Relaxed crystal structures

MgSnN2 (R-3m), relaxed in r2SCANh:
{"group": "R-3m", "cell": {"a": 3.156, "c": 15.432}, "sites": [["Mg", "3a", 0, 0, 0], ["Sn", "3b", 0, 0, 0.5], ["N", "6c", 0, 0, 0.2465]]}

MgSnN2 (Pmc21), relaxed in r2SCANh:
{"group": "Pmc2_1", "cell": {"a": 3.387, "b": 5.954, "c": 5.459}, "sites": [["Mg", "2a", 0, 0.334, 0], ["Sn", "2b", 0.5, 0.834, 0.0036], ["N", "2a", 0, 0.3323, 0.3848], ["N", "2b", 0.5, 0.8381, 0.3821]]}
